Relaxed structures from a DFT study of In(acac)3 adsorbed on amorphous InGaZnO4 with 6.9 OH per nm²

They can include metastable forms and reference structures, such as a clean host or a free molecule. Learned potentials proposed many of the starting structures, and made any amorphous part.

A slab (C15Ga24H49In25O116Zn24), relaxed in r2SCAN+rVV10 with the first 98 atoms held:
253
Lattice="15.4868 0 0 -0.1021 15.0352 0 0 0 36" pbc="T T F"
H 13.029 4.179 5.038
H 4.184 5.554 5
H 5.234 11.696 5.038
H 11.877 13.072 5
O 13.683 4.069 5.732
H 7.177 4.803 5.737
O 5.889 11.587 5.732
H 14.87 12.321 5.737
O 4.207 5.426 5.95
O 11.899 12.943 5.95
O 13.053 0.759 6.05
O 5.259 8.277 6.05
H 0.749 6.621 6.134
H 8.441 14.139 6.134
O 7.815 4.482 6.381
O 0.02 12 6.381
H 9.416 5.014 6.561
H 1.622 12.531 6.561
Zn 7.619 2.545 6.902
Zn 15.311 10.063 6.902
O 5.814 2.281 7.016
Zn 14.177 5.475 7.03
O 0.263 6.619 6.963
O 13.507 9.799 7.016
Zn 6.383 12.993 7.03
O 7.955 14.137 6.963
In 13.474 2.422 7.124
Zn 4.81 3.884 7.088
Ga 4.793 6.894 7.071
In 5.679 9.94 7.124
Zn 12.502 11.401 7.088
Ga 12.486 14.412 7.071
O 10.194 4.968 7.162
O 2.399 12.485 7.162
O 9.234 1.816 7.442
O 1.44 9.334 7.442
O 5.685 5.521 8.051
O 12.799 6.346 8.114
O 13.377 13.039 8.051
O 5.005 13.863 8.114
O 3.44 1.095 8.243
Ga 9.948 3.357 8.173
Zn 7.566 5.383 8.236
O 11.132 8.613 8.243
Ga 2.154 10.875 8.173
Zn 15.258 12.901 8.236
O 14.334 3.949 8.269
O 6.54 11.467 8.269
O 11.721 3.012 8.376
O 3.424 4.023 8.447
H 2.582 4.517 8.396
In 10.544 6.698 8.402
O 3.55 7.158 8.45
O 3.927 10.53 8.376
O 11.116 11.54 8.447
H 10.275 12.035 8.396
In 2.75 14.216 8.402
O 11.243 14.675 8.45
In 5.529 0.868 8.578
In 1.426 7.387 8.645
In 13.221 8.385 8.578
In 9.118 14.905 8.645
O 13.867 1.059 8.787
O 6.073 8.577 8.787
O 8.496 6.919 8.881
O 0.701 14.437 8.881
O 8.463 3.826 9.243
O 0.668 11.343 9.243
O 7.379 0.467 9.582
In 12.734 4.636 9.6
O 1.461 5.46 9.619
O 15.071 7.985 9.582
In 4.939 12.153 9.6
O 9.153 12.978 9.619
Ga 15.463 0.855 9.681
O 1.015 2.371 9.734
Zn 0.083 4.048 9.749
Ga 7.668 8.373 9.681
O 8.707 9.889 9.734
Zn 7.775 11.566 9.749
In 12.019 1.399 9.783
In 4.501 5.53 9.838
In 4.225 8.917 9.783
In 12.194 13.047 9.838
In 3.087 2.375 9.89
In 10.779 9.893 9.89
O 10.985 5.633 10.12
O 3.19 13.151 10.12
O 5.166 2.21 10.183
O 12.858 9.728 10.183
O 9.916 1.225 10.385
Zn 8.12 2.108 10.381
O 2.121 8.743 10.385
Zn 0.326 9.626 10.381
Zn 7.973 4.783 10.968
O 14.294 5.046 10.964
Zn 0.179 12.3 10.968
O 6.499 12.564 10.964
O 6.316 5.736 10.875
O 14.005 13.256 10.871
O 12.473 3 10.972
O 4.695 10.521 10.969
O 2.754 0.63 11.126
O 10.434 8.141 11.11
O 3.536 4.284 11.212
O 11.229 11.8 11.202
Zn 14.95 6.878 11.291
Zn 7.14 14.382 11.273
Ga 1.908 5.076 11.436
O 4.294 7.421 11.433
Ga 9.603 12.587 11.431
O 15.099 0.841 11.521
O 7.311 8.377 11.524
O 11.976 14.932 11.463
O 7.451 2.97 11.902
Ga 10.599 6.358 11.861
O 15.133 10.498 11.901
Ga 2.815 13.877 11.878
Ga 10.358 0.496 12.046
Ga 6.087 7.111 12.077
Ga 2.569 8.003 12.095
Ga 13.779 14.612 12.094
O 0.91 3.704 12.19
O 1.34 6.644 12.213
O 8.627 11.236 12.233
O 9.052 14.158 12.223
In 5.432 2.288 12.286
O 9.224 5.125 12.32
In 13.094 9.848 12.283
O 1.419 12.665 12.328
In 1.448 1.612 12.447
In 9.164 9.143 12.449
In 13.264 3.878 12.6
In 5.467 11.397 12.605
O 6.321 0.348 12.685
O 13.948 7.885 12.654
O 12.037 5.616 12.883
O 4.274 13.164 12.899
O 10.175 1.873 13.212
Zn 8.921 3.329 13.161
O 2.408 9.463 13.199
Zn 1.114 10.868 13.158
O 9.776 7.327 13.438
O 3.519 2.237 13.532
O 11.178 9.792 13.513
O 1.978 14.851 13.452
Ga 13.356 6.564 13.752
O 6.67 6.928 13.818
O 13.147 11.394 13.796
Ga 5.625 14.063 13.803
O 14.273 14.443 13.849
O 5.537 3.787 13.857
O 13.036 2.346 14.03
Ga 0.566 4.079 13.996
O 14.472 5.036 14.012
O 5.264 9.864 14.031
Ga 8.313 11.616 14.042
O 6.685 12.497 14.018
H 8.234 15.021 14.11
Zn 8.502 6.06 14.178
H 14.007 11.546 14.243
Zn 0.659 13.636 14.196
H 6.396 3.903 14.318
O 0.642 2.259 14.419
O 3.699 7.362 14.386
O 8.383 9.79 14.467
Ga 11.38 1.816 14.621
O 2.171 4.703 14.571
Ga 3.641 9.2 14.557
O 8.123 4.204 14.742
Zn 6.761 8.843 14.722
O 0.275 11.765 14.708
O 9.903 12.31 14.67
Zn 14.508 1.326 14.764
Ga 3.861 3.693 14.759
Ga 11.543 11.228 14.82
O 11.355 15.02 14.876
O 8.281 14.8 15.049
In 2.889 0.766 15.081
In 10.553 8.285 15.068
Zn 5.433 6.427 15.203
O 12.515 7.265 15.272
Zn 13.059 14.004 15.349
O 4.756 14.811 15.292
Ga 9.906 14.034 15.396
H 8.624 3.924 15.521
Ga 2.72 6.217 15.483
H 0.515 11.477 15.594
H 5.452 0.323 15.82
H 13.085 7.798 15.838
O 10.637 2.899 15.883
O 4.242 5.171 15.938
H 11.196 3.667 16.041
O 9.18 6.973 15.989
O 1.391 14.545 16.017
O 12.157 12.527 16.088
O 3.669 2.388 16.191
O 3.009 9.692 16.19
O 11.321 9.85 16.168
O 6.277 7.844 16.337
O 14.269 0.263 16.362
H 3.375 10.527 16.495
H 0.615 14.93 16.461
O 1.535 7.012 16.557
H 8.48 7.307 16.564
H 1.809 7.931 16.688
H 3.329 2.746 17.016
H 5.682 8.262 16.966
H 10.833 10.175 16.956
H 7.909 0.608 17.109
H 13.762 0.442 17.168
O 9.833 13.967 17.294
H 1.123 12.889 17.45
H 7.905 9.715 17.502
H 11.415 2.149 17.934
O 10.012 11.337 17.865
C 8.695 13.916 17.935
H 0.02 9.666 17.999
C 8.067 0.171 18.098
H 12.373 8.006 18.07
H 1.619 11.282 18.073
H 14.152 7.786 18.153
C 14.69 10.356 18.165
C 8.822 11.473 18.244
C 0.957 12.134 18.224
In 11.99 12.529 18.158
C 14.999 11.722 18.26
C 8.191 12.729 18.428
O 14.156 12.66 18.418
O 12.306 14.704 18.352
C 13.436 9.813 18.464
C 8.037 10.214 18.469
H 7.121 0.048 18.621
C 13.295 8.319 18.564
H 8.707 0.859 18.655
H 13.023 2.151 18.656
O 12.388 10.48 18.733
C 11.972 1.923 18.851
H 7.055 10.397 18.902
H 7.215 12.745 18.895
H 8.609 9.536 19.104
C 11.818 0.463 19.151
H 1.2 12.613 19.176
H 13.192 8.046 19.618
H 11.607 2.558 19.655
O 11.134 12.741 20.092
C 11.042 0.073 20.252
C 10.707 13.794 20.666
H 10.611 0.862 20.853
H 9.003 12.968 21.619
C 9.887 13.544 21.899
H 9.581 14.463 22.394
H 10.464 12.928 22.591

A slab (C15Ga24H49In25O116Zn24), relaxed in r2SCAN+rVV10 with the first 98 atoms held:
253
Lattice="15.4868 0 0 -0.1021 15.0352 0 0 0 36" pbc="T T F"
H 13.029 4.179 5.038
H 4.184 5.554 5
H 5.234 11.696 5.038
H 11.877 13.072 5
O 13.683 4.069 5.732
H 7.177 4.803 5.737
O 5.889 11.587 5.732
H 14.87 12.321 5.737
O 4.207 5.426 5.95
O 11.899 12.943 5.95
O 13.053 0.759 6.05
O 5.259 8.277 6.05
H 0.749 6.621 6.134
H 8.441 14.139 6.134
O 7.815 4.482 6.381
O 0.02 12 6.381
H 9.416 5.014 6.561
H 1.622 12.531 6.561
Zn 7.619 2.545 6.902
Zn 15.311 10.063 6.902
O 5.814 2.281 7.016
Zn 14.177 5.475 7.03
O 0.263 6.619 6.963
O 13.507 9.799 7.016
Zn 6.383 12.993 7.03
O 7.955 14.137 6.963
In 13.474 2.422 7.124
Zn 4.81 3.884 7.088
Ga 4.793 6.894 7.071
In 5.679 9.94 7.124
Zn 12.502 11.401 7.088
Ga 12.486 14.412 7.071
O 10.194 4.968 7.162
O 2.399 12.485 7.162
O 9.234 1.816 7.442
O 1.44 9.334 7.442
O 5.685 5.521 8.051
O 12.799 6.346 8.114
O 13.377 13.039 8.051
O 5.005 13.863 8.114
O 3.44 1.095 8.243
Ga 9.948 3.357 8.173
Zn 7.566 5.383 8.236
O 11.132 8.613 8.243
Ga 2.154 10.875 8.173
Zn 15.258 12.901 8.236
O 14.334 3.949 8.269
O 6.54 11.467 8.269
O 11.721 3.012 8.376
O 3.424 4.023 8.447
H 2.582 4.517 8.396
In 10.544 6.698 8.402
O 3.55 7.158 8.45
O 3.927 10.53 8.376
O 11.116 11.54 8.447
H 10.275 12.035 8.396
In 2.75 14.216 8.402
O 11.243 14.675 8.45
In 5.529 0.868 8.578
In 1.426 7.387 8.645
In 13.221 8.385 8.578
In 9.118 14.905 8.645
O 13.867 1.059 8.787
O 6.073 8.577 8.787
O 8.496 6.919 8.881
O 0.701 14.437 8.881
O 8.463 3.826 9.243
O 0.668 11.343 9.243
O 7.379 0.467 9.582
In 12.734 4.636 9.6
O 1.461 5.46 9.619
O 15.071 7.985 9.582
In 4.939 12.153 9.6
O 9.153 12.978 9.619
Ga 15.463 0.855 9.681
O 1.015 2.371 9.734
Zn 0.083 4.048 9.749
Ga 7.668 8.373 9.681
O 8.707 9.889 9.734
Zn 7.775 11.566 9.749
In 12.019 1.399 9.783
In 4.501 5.53 9.838
In 4.225 8.917 9.783
In 12.194 13.047 9.838
In 3.087 2.375 9.89
In 10.779 9.893 9.89
O 10.985 5.633 10.12
O 3.19 13.151 10.12
O 5.166 2.21 10.183
O 12.858 9.728 10.183
O 9.916 1.225 10.385
Zn 8.12 2.108 10.381
O 2.121 8.743 10.385
Zn 0.326 9.626 10.381
Zn 7.973 4.783 10.968
O 14.294 5.046 10.964
Zn 0.179 12.3 10.968
O 6.499 12.564 10.964
O 6.31 5.729 10.884
O 14.006 13.266 10.872
O 12.47 3.004 10.956
O 4.707 10.515 10.972
O 2.752 0.629 11.113
O 10.447 8.147 11.12
O 3.518 4.281 11.208
O 11.23 11.8 11.208
Zn 14.935 6.885 11.312
Zn 7.152 14.387 11.291
Ga 1.89 5.07 11.441
O 4.287 7.414 11.438
Ga 9.604 12.592 11.434
O 15.108 0.845 11.524
O 7.314 8.369 11.521
O 11.967 14.94 11.483
O 7.475 2.969 11.914
Ga 10.618 6.351 11.866
O 15.139 10.481 11.905
Ga 2.808 13.877 11.866
Ga 10.329 0.495 12.063
Ga 6.084 7.113 12.076
Ga 2.562 7.997 12.083
Ga 13.779 14.624 12.102
O 0.888 3.709 12.229
O 1.33 6.643 12.215
O 8.619 11.233 12.215
O 9.029 14.159 12.213
In 5.436 2.306 12.277
O 9.224 5.142 12.316
In 13.112 9.809 12.286
O 1.425 12.653 12.323
In 1.465 1.618 12.444
In 9.163 9.139 12.458
In 13.355 3.85 12.553
In 5.488 11.4 12.605
O 6.277 0.36 12.668
O 13.909 7.84 12.697
O 12.051 5.543 12.852
O 4.254 13.138 12.882
Zn 8.956 3.36 13.166
O 2.415 9.443 13.191
Zn 1.127 10.851 13.15
O 10.188 1.877 13.256
O 9.81 7.338 13.446
O 1.992 14.854 13.44
O 3.522 2.244 13.53
O 11.213 9.756 13.544
O 13.182 2.201 13.842
O 5.511 3.837 13.8
Ga 13.307 6.517 13.793
O 6.656 6.968 13.82
O 13.212 11.332 13.815
Ga 5.566 14.078 13.766
O 14.341 14.387 13.835
Ga 8.315 11.645 14.024
O 6.705 12.569 14.012
Ga 0.581 4.077 14.051
O 14.459 4.998 14.063
O 5.253 9.904 14.066
H 6.391 4.005 14.215
Zn 8.498 6.121 14.162
Zn 0.721 13.588 14.187
H 14.071 11.472 14.266
O 8.371 9.813 14.443
Ga 11.533 1.768 14.517
O 0.728 2.251 14.466
O 3.712 7.384 14.473
O 2.185 4.723 14.608
Ga 3.626 9.227 14.574
O 9.921 12.308 14.582
Zn 14.618 1.256 14.74
O 8.046 4.28 14.664
Zn 6.754 8.875 14.734
O 0.336 11.726 14.733
Ga 3.871 3.702 14.75
Ga 11.567 11.227 14.761
O 11.545 0.004 14.904
In 2.869 0.78 15.085
In 10.58 8.293 15.104
Zn 5.445 6.447 15.22
O 12.416 7.137 15.312
O 4.72 14.797 15.276
Zn 13.177 13.983 15.362
H 11.885 3.87 15.46
H 7.665 1.366 15.616
H 8.258 4.102 15.594
Ga 2.754 6.213 15.556
H 0.708 11.444 15.576
O 11.221 3.201 15.682
Ga 10.47 13.692 15.736
H 5.404 0.271 15.853
O 4.286 5.156 15.958
H 12.31 6.443 16.004
O 9.148 7.034 15.997
O 12.015 12.635 15.993
O 1.446 14.482 16.014
O 2.88 9.794 16.132
O 3.692 2.393 16.188
O 11.3 9.936 16.187
O 14.356 0.229 16.381
O 6.32 7.849 16.352
H 8.422 7.419 16.507
H 3.352 10.524 16.539
H 0.676 14.838 16.488
C 7.318 1.607 16.627
H 6.339 2.086 16.576
O 1.609 6.962 16.704
H 1.825 7.903 16.784
H 0.798 2.299 16.949
O 9.235 14.148 16.931
H 13.899 0.842 16.983
H 3.35 2.755 17.011
H 5.769 8.265 17.021
H 11.007 10.289 17.031
H 9.529 0.014 17.24
H 7.266 0.659 17.17
C 8.339 2.501 17.287
O 13.623 2.69 17.322
O 12.44 5.181 17.298
O 9.504 2.016 17.43
H 14.437 7.433 17.367
H 6.906 4.057 17.552
C 7.947 3.787 17.68
In 11.449 3.117 17.841
C 14.629 3.335 17.779
C 13.548 5.55 17.821
C 0.423 2.562 17.943
C 14.618 4.69 18.096
C 13.746 7.013 18.102
H 12.8 7.549 18.058
O 11.744 0.979 18.217
C 8.784 4.719 18.324
H 7.262 6.253 18.349
H 13.007 13.707 18.305
H 0.234 1.629 18.478
H 1.178 3.146 18.47
O 10.024 4.583 18.521
H 0.036 5.136 18.486
C 8.165 5.967 18.887
H 8.894 6.775 18.864
H 11.388 13.568 18.95
H 14.207 7.147 19.082
C 12.374 13.992 19.149
C 12.355 0.451 19.199
O 12.155 3.364 19.836
H 7.9 5.78 19.931
H 12.786 13.574 20.065
C 12.91 1.147 20.286
C 12.793 2.517 20.542
H 13.439 0.557 21.021
H 14.174 3.844 21.446
C 13.446 3.094 21.765
H 13.942 2.341 22.373
H 12.695 3.614 22.361

A slab (C15Ga24H49In25O116Zn24), relaxed in r2SCAN+rVV10 with the first 98 atoms held:
253
Lattice="15.4868 0 0 -0.1021 15.0352 0 0 0 36" pbc="T T F"
H 13.029 4.179 5.038
H 4.184 5.554 5
H 5.234 11.696 5.038
H 11.877 13.072 5
O 13.683 4.069 5.732
H 7.177 4.803 5.737
O 5.889 11.587 5.732
H 14.87 12.321 5.737
O 4.207 5.426 5.95
O 11.899 12.943 5.95
O 13.053 0.759 6.05
O 5.259 8.277 6.05
H 0.749 6.621 6.134
H 8.441 14.139 6.134
O 7.815 4.482 6.381
O 0.02 12 6.381
H 9.416 5.014 6.561
H 1.622 12.531 6.561
Zn 7.619 2.545 6.902
Zn 15.311 10.063 6.902
O 5.814 2.281 7.016
Zn 14.177 5.475 7.03
O 0.263 6.619 6.963
O 13.507 9.799 7.016
Zn 6.383 12.993 7.03
O 7.955 14.137 6.963
In 13.474 2.422 7.124
Zn 4.81 3.884 7.088
Ga 4.793 6.894 7.071
In 5.679 9.94 7.124
Zn 12.502 11.401 7.088
Ga 12.486 14.412 7.071
O 10.194 4.968 7.162
O 2.399 12.485 7.162
O 9.234 1.816 7.442
O 1.44 9.334 7.442
O 5.685 5.521 8.051
O 12.799 6.346 8.114
O 13.377 13.039 8.051
O 5.005 13.863 8.114
O 3.44 1.095 8.243
Ga 9.948 3.357 8.173
Zn 7.566 5.383 8.236
O 11.132 8.613 8.243
Ga 2.154 10.875 8.173
Zn 15.258 12.901 8.236
O 14.334 3.949 8.269
O 6.54 11.467 8.269
O 11.721 3.012 8.376
O 3.424 4.023 8.447
H 2.582 4.517 8.396
In 10.544 6.698 8.402
O 3.55 7.158 8.45
O 3.927 10.53 8.376
O 11.116 11.54 8.447
H 10.275 12.035 8.396
In 2.75 14.216 8.402
O 11.243 14.675 8.45
In 5.529 0.868 8.578
In 1.426 7.387 8.645
In 13.221 8.385 8.578
In 9.118 14.905 8.645
O 13.867 1.059 8.787
O 6.073 8.577 8.787
O 8.496 6.919 8.881
O 0.701 14.437 8.881
O 8.463 3.826 9.243
O 0.668 11.343 9.243
O 7.379 0.467 9.582
In 12.734 4.636 9.6
O 1.461 5.46 9.619
O 15.071 7.985 9.582
In 4.939 12.153 9.6
O 9.153 12.978 9.619
Ga 15.463 0.855 9.681
O 1.015 2.371 9.734
Zn 0.083 4.048 9.749
Ga 7.668 8.373 9.681
O 8.707 9.889 9.734
Zn 7.775 11.566 9.749
In 12.019 1.399 9.783
In 4.501 5.53 9.838
In 4.225 8.917 9.783
In 12.194 13.047 9.838
In 3.087 2.375 9.89
In 10.779 9.893 9.89
O 10.985 5.633 10.12
O 3.19 13.151 10.12
O 5.166 2.21 10.183
O 12.858 9.728 10.183
O 9.916 1.225 10.385
Zn 8.12 2.108 10.381
O 2.121 8.743 10.385
Zn 0.326 9.626 10.381
Zn 7.973 4.783 10.968
O 14.294 5.046 10.964
Zn 0.179 12.3 10.968
O 6.499 12.564 10.964
O 6.311 5.733 10.885
O 14 13.254 10.889
O 12.475 3.002 10.966
O 4.686 10.521 10.97
O 2.751 0.628 11.119
O 10.414 8.129 11.093
O 3.534 4.282 11.211
O 11.229 11.801 11.202
Zn 14.956 6.876 11.291
Zn 7.153 14.385 11.286
Ga 1.909 5.078 11.437
O 4.295 7.423 11.437
Ga 9.603 12.589 11.437
O 15.102 0.833 11.528
O 7.306 8.377 11.521
O 11.966 14.935 11.473
O 7.463 2.976 11.904
Ga 10.602 6.363 11.859
O 15.147 10.495 11.911
Ga 2.814 13.877 11.868
Ga 10.332 0.484 12.058
Ga 6.09 7.112 12.085
Ga 2.574 8.008 12.099
Ga 13.765 14.619 12.104
O 0.908 3.706 12.195
O 1.345 6.647 12.215
O 8.596 11.228 12.191
O 9.019 14.156 12.207
In 5.442 2.297 12.28
O 9.223 5.142 12.319
In 13.116 9.836 12.275
O 1.417 12.672 12.324
In 1.458 1.618 12.442
In 9.16 9.144 12.438
In 13.276 3.875 12.592
In 5.502 11.392 12.589
O 6.292 0.355 12.678
O 13.965 7.879 12.668
O 12.046 5.615 12.876
O 4.255 13.137 12.886
O 10.146 1.855 13.231
Zn 8.939 3.349 13.163
O 2.421 9.462 13.217
Zn 1.141 10.877 13.158
O 11.201 9.771 13.443
O 3.528 2.24 13.53
O 9.801 7.34 13.45
O 1.986 14.859 13.45
Ga 13.361 6.554 13.754
O 6.691 6.946 13.825
O 13.173 11.388 13.815
Ga 5.582 14.065 13.768
O 5.554 3.787 13.852
O 14.273 14.443 13.869
O 13.056 2.315 13.978
Ga 0.581 4.081 14.003
O 14.479 5.029 14.025
O 5.304 9.874 14.03
Ga 8.338 11.666 14.003
O 6.705 12.545 13.976
Zn 8.52 6.084 14.188
Zn 0.666 13.647 14.172
H 6.411 3.911 14.315
H 14.033 11.568 14.255
O 0.671 2.26 14.432
O 3.718 7.363 14.38
O 8.421 9.828 14.449
O 9.975 12.341 14.458
Ga 11.393 1.809 14.607
O 2.191 4.704 14.566
Ga 3.684 9.201 14.551
Zn 14.531 1.327 14.725
Zn 6.813 8.867 14.741
Ga 11.505 11.249 14.685
O 0.279 11.791 14.693
Ga 3.882 3.691 14.755
O 8.147 4.231 14.752
H 8.476 14.869 14.754
O 11.463 0.011 14.924
In 2.887 0.775 15.084
In 10.573 8.321 15.071
Zn 5.461 6.442 15.213
O 12.516 7.24 15.284
O 4.738 14.786 15.285
Zn 13.043 14.068 15.371
H 8.678 3.972 15.518
Ga 2.756 6.209 15.479
H 0.526 11.606 15.605
O 8.521 14.469 15.633
H 5.438 0.255 15.85
O 10.751 3.068 15.764
H 11.363 3.808 15.826
Ga 10.225 13.774 15.767
O 4.276 5.168 15.929
H 13.112 7.604 15.948
O 9.198 7.034 16.007
H 14.773 9.359 15.974
O 11.914 12.665 16.041
O 1.407 14.531 16.024
O 11.27 9.967 16.115
O 3.682 2.391 16.19
O 3.107 9.694 16.208
O 6.262 7.883 16.341
O 14.248 0.331 16.395
H 7.305 12.645 16.428
H 3.516 10.509 16.51
H 0.65 14.933 16.479
O 1.585 6.968 16.592
H 8.527 7.406 16.593
H 12.055 9.908 16.706
H 6.663 10.989 16.68
H 1.891 7.863 16.787
H 5.641 8.314 16.936
H 0.774 9.69 16.876
H 3.357 2.754 17.019
C 15.184 9.55 16.972
H 13.753 0.704 17.131
C 7.226 11.813 17.126
H 8.816 0.881 17.292
O 9.56 12.162 17.354
H 10.217 1.898 17.497
H 14.995 8.666 17.586
C 14.492 10.741 17.567
C 8.582 11.371 17.595
O 13.223 10.645 17.67
O 10.769 14.325 17.731
H 0.827 11.777 17.912
C 9.536 1.234 18.037
C 15.235 11.845 17.98
H 6.657 12.159 17.994
In 11.666 12.171 18.134
C 8.697 10.171 18.292
H 7.799 9.574 18.387
C 14.701 13.022 18.54
C 10.272 0.06 18.578
H 1.153 13.97 18.637
O 13.47 13.297 18.651
H 9.031 1.793 18.822
H 10.336 7.612 18.871
C 9.864 9.68 18.899
H 15.351 0.002 18.986
O 10.982 10.269 18.953
C 0.171 14.034 19.103
C 9.823 8.317 19.534
H 8.807 7.957 19.689
C 10.197 14.888 19.956
O 11.209 12.733 20.146
H 0.277 13.841 20.174
H 10.368 8.333 20.477
H 9.833 0.62 20.558
C 10.705 13.778 20.651
C 10.631 13.775 22.153
H 10.083 12.89 22.481
H 11.644 13.685 22.55
H 10.161 14.669 22.556
